Relaxed structures: LiSb3O4Cl2

Biaxial strain was applied to LiSb3O4Cl2 in the (100) plane. Positive strain is tensile. Indices refer to the conventional cell of the ordered crystal (Amm2). The atoms and the rest of the lattice relaxed, so that the only stress is the imposed one.

LiSb3O4Cl2 (Amm2), relaxed in AM05 (VASP):
{"group": "Amm2", "cell": {"a": 5.289, "b": 5.298, "c": 11.698}, "sites": [["Cl", "2a", 0, 0, 0.2999], ["Cl", "2b", 0.5, 0, 0.815], ["Li", "2a", 0, 0, 0.0018], ["O", "8f", 0.2554, 0.2436, 0.5657], ["Sb", "2a", 0, 0, 0.6604], ["Sb", "2b", 0.5, 0, 0.1588], ["Sb", "2b", 0.5, 0, 0.4717]]}

LiSb3O4Cl2 (Amm2), relaxed in vdW-DF3-opt2 (Quantum ESPRESSO):
{"group": "Amm2", "cell": {"a": 5.313, "b": 5.324, "c": 11.644}, "sites": [["Cl", "2a", 0, 0, 0.3082], ["Cl", "2b", 0.5, 0, 0.819], ["Li", "2a", 0, 0, 0.998], ["O", "8f", 0.2542, 0.2447, 0.5648], ["Sb", "2a", 0, 0, 0.66], ["Sb", "2b", 0.5, 0, 0.1572], ["Sb", "2b", 0.5, 0, 0.4686]]}

LiSb3O4Cl2 (Amm2), relaxed in PBE0 (our DFT code):
{"group": "Amm2", "cell": {"a": 5.28, "b": 5.29, "c": 11.816}, "sites": [["Cl", "2a", 0, 0, 0.3032], ["Cl", "2b", 0.5, 0, 0.8171], ["Li", "2a", 0, 0, 0.0015], ["O", "8f", 0.2565, 0.2426, 0.5658], ["Sb", "2a", 0, 0, 0.6575], ["Sb", "2b", 0.5, 0, 0.1558], ["Sb", "2b", 0.5, 0, 0.4721]]}

LiSb3O4Cl2 (Amm2), +1% biaxial strain in the (100) plane, relaxed in HSE06 (our DFT code):
{"group": "Amm2", "cell": {"a": 5.274, "b": 5.344, "c": 11.944}, "sites": [["Cl", "2a", 0, 0, 0.2974], ["Cl", "2b", 0.5, 0, 0.8152], ["Li", "2a", 0, 0, 0.0049], ["O", "8f", 0.2565, 0.2416, 0.5662], ["Sb", "2a", 0, 0, 0.6577], ["Sb", "2b", 0.5, 0, 0.1555], ["Sb", "2b", 0.5, 0, 0.4747]]}

LiSb3O4Cl2 (Amm2), +1% biaxial strain in the (100) plane, relaxed in PBEsol (our DFT code):
{"group": "Amm2", "cell": {"a": 5.271, "b": 5.345, "c": 11.672}, "sites": [["Cl", "2a", 0, 0, 0.3005], ["Cl", "2b", 0.5, 0, 0.8161], ["Li", "2a", 0, 0, 0.0023], ["O", "8f", 0.2547, 0.2434, 0.5654], ["Sb", "2a", 0, 0, 0.6606], ["Sb", "2b", 0.5, 0, 0.1581], ["Sb", "2b", 0.5, 0, 0.4711]]}

LiSb3O4Cl2 (Amm2), +1% biaxial strain in the (100) plane, relaxed in r2SCAN (our DFT code):
{"group": "Amm2", "cell": {"a": 5.283, "b": 5.359, "c": 11.891}, "sites": [["Cl", "2a", 0, 0, 0.3041], ["Cl", "2b", 0.5, 0, 0.8204], ["Li", "2a", 0, 0, 0.9989], ["O", "8f", 0.2557, 0.2422, 0.5657], ["Sb", "2a", 0, 0, 0.6571], ["Sb", "2b", 0.5, 0, 0.1546], ["Sb", "2b", 0.5, 0, 0.4724]]}

LiSb3O4Cl2 (Amm2), +1% biaxial strain in the (100) plane, relaxed in AM05 (VASP):
{"group": "Amm2", "cell": {"a": 5.281, "b": 5.35, "c": 11.815}, "sites": [["Cl", "2a", 0, 0, 0.2953], ["Cl", "2b", 0.5, 0, 0.8134], ["Li", "2a", 0, 0, 0.0046], ["O", "8f", 0.2555, 0.2426, 0.5661], ["Sb", "2a", 0, 0, 0.6603], ["Sb", "2b", 0.5, 0, 0.1584], ["Sb", "2b", 0.5, 0, 0.4739]]}

LiSb3O4Cl2 (Amm2), +1% biaxial strain in the (100) plane, relaxed in vdW-DF3-opt2 (Quantum ESPRESSO):
{"group": "Amm2", "cell": {"a": 5.3, "b": 5.377, "c": 11.76}, "sites": [["Cl", "2a", 0, 0, 0.3051], ["Cl", "2b", 0.5, 0, 0.8187], ["Li", "2a", 0, 0, 0.9997], ["O", "8f", 0.2542, 0.2438, 0.5651], ["Sb", "2a", 0, 0, 0.6597], ["Sb", "2b", 0.5, 0, 0.1565], ["Sb", "2b", 0.5, 0, 0.4703]]}

LiSb3O4Cl2 (Amm2), +1% biaxial strain in the (100) plane, relaxed in r2SCAN+rVV10 (our DFT code):
{"group": "Amm2", "cell": {"a": 5.262, "b": 5.34, "c": 11.724}, "sites": [["Cl", "2a", 0, 0, 0.3086], ["Cl", "2b", 0.5, 0, 0.8222], ["Li", "2a", 0, 0, 0.9955], ["O", "8f", 0.2552, 0.2428, 0.5653], ["Sb", "2a", 0, 0, 0.6577], ["Sb", "2b", 0.5, 0, 0.1549], ["Sb", "2b", 0.5, 0, 0.47]]}

LiSb3O4Cl2 (Amm2), +1% biaxial strain in the (100) plane, relaxed in PBE0 (our DFT code):
{"group": "Amm2", "cell": {"a": 5.272, "b": 5.343, "c": 11.935}, "sites": [["Cl", "2a", 0, 0, 0.2984], ["Cl", "2b", 0.5, 0, 0.8158], ["Li", "2a", 0, 0, 0.0042], ["O", "8f", 0.2565, 0.2416, 0.5662], ["Sb", "2a", 0, 0, 0.6576], ["Sb", "2b", 0.5, 0, 0.1553], ["Sb", "2b", 0.5, 0, 0.4743]]}

LiSb3O4Cl2 (Amm2), +2% biaxial strain in the (100) plane, relaxed in HSE06 (our DFT code):
{"group": "Amm2", "cell": {"a": 5.268, "b": 5.397, "c": 12.063}, "sites": [["Cl", "2a", 0, 0, 0.2923], ["Cl", "2b", 0.5, 0, 0.8133], ["Li", "2a", 0, 0, 0.0079], ["O", "8f", 0.2566, 0.2406, 0.5667], ["Sb", "2a", 0, 0, 0.6577], ["Sb", "2b", 0.5, 0, 0.1552], ["Sb", "2b", 0.5, 0, 0.4771]]}

LiSb3O4Cl2 (Amm2), +2% biaxial strain in the (100) plane, relaxed in PBEsol (our DFT code):
{"group": "Amm2", "cell": {"a": 5.262, "b": 5.397, "c": 11.788}, "sites": [["Cl", "2a", 0, 0, 0.2962], ["Cl", "2b", 0.5, 0, 0.8148], ["Li", "2a", 0, 0, 0.0048], ["O", "8f", 0.2547, 0.2424, 0.5658], ["Sb", "2a", 0, 0, 0.6605], ["Sb", "2b", 0.5, 0, 0.1576], ["Sb", "2b", 0.5, 0, 0.4732]]}

LiSb3O4Cl2 (Amm2), +2% biaxial strain in the (100) plane, relaxed in r2SCAN (our DFT code):
{"group": "Amm2", "cell": {"a": 5.273, "b": 5.412, "c": 12.009}, "sites": [["Cl", "2a", 0, 0, 0.2994], ["Cl", "2b", 0.5, 0, 0.8196], ["Li", "2a", 0, 0, 0.0012], ["O", "8f", 0.2557, 0.2412, 0.5661], ["Sb", "2a", 0, 0, 0.6571], ["Sb", "2b", 0.5, 0, 0.1541], ["Sb", "2b", 0.5, 0, 0.4745]]}

LiSb3O4Cl2 (Amm2), +2% biaxial strain in the (100) plane, relaxed in AM05 (VASP):
{"group": "Amm2", "cell": {"a": 5.275, "b": 5.403, "c": 11.932}, "sites": [["Cl", "2a", 0, 0, 0.2907], ["Cl", "2b", 0.5, 0, 0.8114], ["Li", "2a", 0, 0, 0.0075], ["O", "8f", 0.2555, 0.2416, 0.5665], ["Sb", "2a", 0, 0, 0.6603], ["Sb", "2b", 0.5, 0, 0.158], ["Sb", "2b", 0.5, 0, 0.4763]]}

LiSb3O4Cl2 (Amm2), +2% biaxial strain in the (100) plane, relaxed in vdW-DF3-opt2 (Quantum ESPRESSO):
{"group": "Amm2", "cell": {"a": 5.288, "b": 5.43, "c": 11.877}, "sites": [["Cl", "2a", 0, 0, 0.3017], ["Cl", "2b", 0.5, 0, 0.8181], ["Li", "2a", 0, 0, 0.0014], ["O", "8f", 0.2542, 0.2428, 0.5654], ["Sb", "2a", 0, 0, 0.6595], ["Sb", "2b", 0.5, 0, 0.1558], ["Sb", "2b", 0.5, 0, 0.4721]]}

LiSb3O4Cl2 (Amm2), +2% biaxial strain in the (100) plane, relaxed in r2SCAN+rVV10 (our DFT code):
{"group": "Amm2", "cell": {"a": 5.25, "b": 5.392, "c": 11.84}, "sites": [["Cl", "2a", 0, 0, 0.305], ["Cl", "2b", 0.5, 0, 0.8221], ["Li", "2a", 0, 0, 0.9971], ["O", "8f", 0.2552, 0.2417, 0.5656], ["Sb", "2a", 0, 0, 0.6575], ["Sb", "2b", 0.5, 0, 0.1542], ["Sb", "2b", 0.5, 0, 0.4717]]}

LiSb3O4Cl2 (Amm2), +2% biaxial strain in the (100) plane, relaxed in PBE0 (our DFT code):
{"group": "Amm2", "cell": {"a": 5.266, "b": 5.396, "c": 12.054}, "sites": [["Cl", "2a", 0, 0, 0.2933], ["Cl", "2b", 0.5, 0, 0.8139], ["Li", "2a", 0, 0, 0.0071], ["O", "8f", 0.2566, 0.2406, 0.5666], ["Sb", "2a", 0, 0, 0.6576], ["Sb", "2b", 0.5, 0, 0.155], ["Sb", "2b", 0.5, 0, 0.4767]]}

LiSb3O4Cl2 (Amm2), +3% biaxial strain in the (100) plane, relaxed in HSE06 (our DFT code):
{"group": "Amm2", "cell": {"a": 5.264, "b": 5.45, "c": 12.181}, "sites": [["Cl", "2a", 0, 0, 0.2873], ["Cl", "2b", 0.5, 0, 0.8109], ["Li", "2a", 0, 0, 0.0111], ["O", "8f", 0.2567, 0.2396, 0.5672], ["Sb", "2a", 0, 0, 0.6578], ["Sb", "2b", 0.5, 0, 0.1549], ["Sb", "2b", 0.5, 0, 0.4795]]}

LiSb3O4Cl2 (Amm2), +3% biaxial strain in the (100) plane, relaxed in PBEsol (our DFT code):
{"group": "Amm2", "cell": {"a": 5.255, "b": 5.45, "c": 11.903}, "sites": [["Cl", "2a", 0, 0, 0.2916], ["Cl", "2b", 0.5, 0, 0.8129], ["Li", "2a", 0, 0, 0.0075], ["O", "8f", 0.2548, 0.2414, 0.5662], ["Sb", "2a", 0, 0, 0.6605], ["Sb", "2b", 0.5, 0, 0.1573], ["Sb", "2b", 0.5, 0, 0.4755]]}

LiSb3O4Cl2 (Amm2), +3% biaxial strain in the (100) plane, relaxed in r2SCAN (our DFT code):
{"group": "Amm2", "cell": {"a": 5.266, "b": 5.465, "c": 12.127}, "sites": [["Cl", "2a", 0, 0, 0.2943], ["Cl", "2b", 0.5, 0, 0.8183], ["Li", "2a", 0, 0, 0.0038], ["O", "8f", 0.2558, 0.24, 0.5665], ["Sb", "2a", 0, 0, 0.6572], ["Sb", "2b", 0.5, 0, 0.1537], ["Sb", "2b", 0.5, 0, 0.4767]]}

LiSb3O4Cl2 (Amm2), +3% biaxial strain in the (100) plane, relaxed in AM05 (VASP):
{"group": "Amm2", "cell": {"a": 5.27, "b": 5.456, "c": 12.049}, "sites": [["Cl", "2a", 0, 0, 0.2861], ["Cl", "2b", 0.5, 0, 0.8089], ["Li", "2a", 0, 0, 0.0105], ["O", "8f", 0.2555, 0.2406, 0.567], ["Sb", "2a", 0, 0, 0.6603], ["Sb", "2b", 0.5, 0, 0.1576], ["Sb", "2b", 0.5, 0, 0.4787]]}

LiSb3O4Cl2 (Amm2), +3% biaxial strain in the (100) plane, relaxed in vdW-DF3-opt2 (Quantum ESPRESSO):
{"group": "Amm2", "cell": {"a": 5.278, "b": 5.484, "c": 11.993}, "sites": [["Cl", "2a", 0, 0, 0.2978], ["Cl", "2b", 0.5, 0, 0.8172], ["Li", "2a", 0, 0, 0.0034], ["O", "8f", 0.2542, 0.2418, 0.5658], ["Sb", "2a", 0, 0, 0.6594], ["Sb", "2b", 0.5, 0, 0.1553], ["Sb", "2b", 0.5, 0, 0.474]]}

LiSb3O4Cl2 (Amm2), +3% biaxial strain in the (100) plane, relaxed in r2SCAN+rVV10 (our DFT code):
{"group": "Amm2", "cell": {"a": 5.24, "b": 5.445, "c": 11.956}, "sites": [["Cl", "2a", 0, 0, 0.3008], ["Cl", "2b", 0.5, 0, 0.8218], ["Li", "2a", 0, 0, 0.999], ["O", "8f", 0.2552, 0.2406, 0.566], ["Sb", "2a", 0, 0, 0.6574], ["Sb", "2b", 0.5, 0, 0.1536], ["Sb", "2b", 0.5, 0, 0.4736]]}

LiSb3O4Cl2 (Amm2), +3% biaxial strain in the (100) plane, relaxed in PBE0 (our DFT code):
{"group": "Amm2", "cell": {"a": 5.261, "b": 5.449, "c": 12.172}, "sites": [["Cl", "2a", 0, 0, 0.2882], ["Cl", "2b", 0.5, 0, 0.8115], ["Li", "2a", 0, 0, 0.0103], ["O", "8f", 0.2567, 0.2396, 0.5671], ["Sb", "2a", 0, 0, 0.6577], ["Sb", "2b", 0.5, 0, 0.1548], ["Sb", "2b", 0.5, 0, 0.4792]]}

LiSb3O4Cl2 (Amm2), +3% biaxial strain in the (100) plane, other dimensions held, relaxed in HSE06 (our DFT code):
{"group": "Amm2", "cell": {"a": 5.282, "b": 5.45, "c": 12.181}, "sites": [["Cl", "2a", 0, 0, 0.2867], ["Cl", "2b", 0.5, 0, 0.8102], ["Li", "2a", 0, 0, 0.0118], ["O", "8f", 0.2569, 0.2396, 0.5673], ["Sb", "2a", 0, 0, 0.6577], ["Sb", "2b", 0.5, 0, 0.155], ["Sb", "2b", 0.5, 0, 0.4799]]}

LiSb3O4Cl2 (Amm2), +3% biaxial strain in the (100) plane, other dimensions held, relaxed in PBEsol (our DFT code):
{"group": "Amm2", "cell": {"a": 5.282, "b": 5.45, "c": 11.903}, "sites": [["Cl", "2a", 0, 0, 0.2907], ["Cl", "2b", 0.5, 0, 0.812], ["Li", "2a", 0, 0, 0.0085], ["O", "8f", 0.2551, 0.2414, 0.5663], ["Sb", "2a", 0, 0, 0.6603], ["Sb", "2b", 0.5, 0, 0.1574], ["Sb", "2b", 0.5, 0, 0.476]]}

LiSb3O4Cl2 (Amm2), +3% biaxial strain in the (100) plane, other dimensions held, relaxed in r2SCAN (our DFT code):
{"group": "Amm2", "cell": {"a": 5.294, "b": 5.465, "c": 12.127}, "sites": [["Cl", "2a", 0, 0, 0.2932], ["Cl", "2b", 0.5, 0, 0.8172], ["Li", "2a", 0, 0, 0.0049], ["O", "8f", 0.2562, 0.24, 0.5667], ["Sb", "2a", 0, 0, 0.657], ["Sb", "2b", 0.5, 0, 0.1539], ["Sb", "2b", 0.5, 0, 0.4773]]}

LiSb3O4Cl2 (Amm2), +3% biaxial strain in the (100) plane, other dimensions held, relaxed in AM05 (VASP):
{"group": "Amm2", "cell": {"a": 5.289, "b": 5.456, "c": 12.049}, "sites": [["Cl", "2a", 0, 0, 0.2854], ["Cl", "2b", 0.5, 0, 0.8083], ["Li", "2a", 0, 0, 0.0112], ["O", "8f", 0.2558, 0.2406, 0.5671], ["Sb", "2a", 0, 0, 0.6601], ["Sb", "2b", 0.5, 0, 0.1577], ["Sb", "2b", 0.5, 0, 0.4791]]}

LiSb3O4Cl2 (Amm2), +3% biaxial strain in the (100) plane, other dimensions held, relaxed in vdW-DF3-opt2 (Quantum ESPRESSO):
{"group": "Amm2", "cell": {"a": 5.313, "b": 5.484, "c": 11.993}, "sites": [["Cl", "2a", 0, 0, 0.2968], ["Cl", "2b", 0.5, 0, 0.8161], ["Li", "2a", 0, 0, 0.0045], ["O", "8f", 0.2547, 0.2418, 0.5659], ["Sb", "2a", 0, 0, 0.6592], ["Sb", "2b", 0.5, 0, 0.1554], ["Sb", "2b", 0.5, 0, 0.4747]]}

LiSb3O4Cl2 (Amm2), +3% biaxial strain in the (100) plane, other dimensions held, relaxed in r2SCAN+rVV10 (our DFT code):
{"group": "Amm2", "cell": {"a": 5.275, "b": 5.445, "c": 11.956}, "sites": [["Cl", "2a", 0, 0, 0.2998], ["Cl", "2b", 0.5, 0, 0.8206], ["Li", "2a", 0, 0, 0.0002], ["O", "8f", 0.2557, 0.2406, 0.5661], ["Sb", "2a", 0, 0, 0.6572], ["Sb", "2b", 0.5, 0, 0.1538], ["Sb", "2b", 0.5, 0, 0.4743]]}

LiSb3O4Cl2 (Amm2), +3% biaxial strain in the (100) plane, other dimensions held, relaxed in PBE0 (our DFT code):
{"group": "Amm2", "cell": {"a": 5.28, "b": 5.449, "c": 12.172}, "sites": [["Cl", "2a", 0, 0, 0.2875], ["Cl", "2b", 0.5, 0, 0.8108], ["Li", "2a", 0, 0, 0.0111], ["O", "8f", 0.2569, 0.2396, 0.5672], ["Sb", "2a", 0, 0, 0.6576], ["Sb", "2b", 0.5, 0, 0.1549], ["Sb", "2b", 0.5, 0, 0.4795]]}
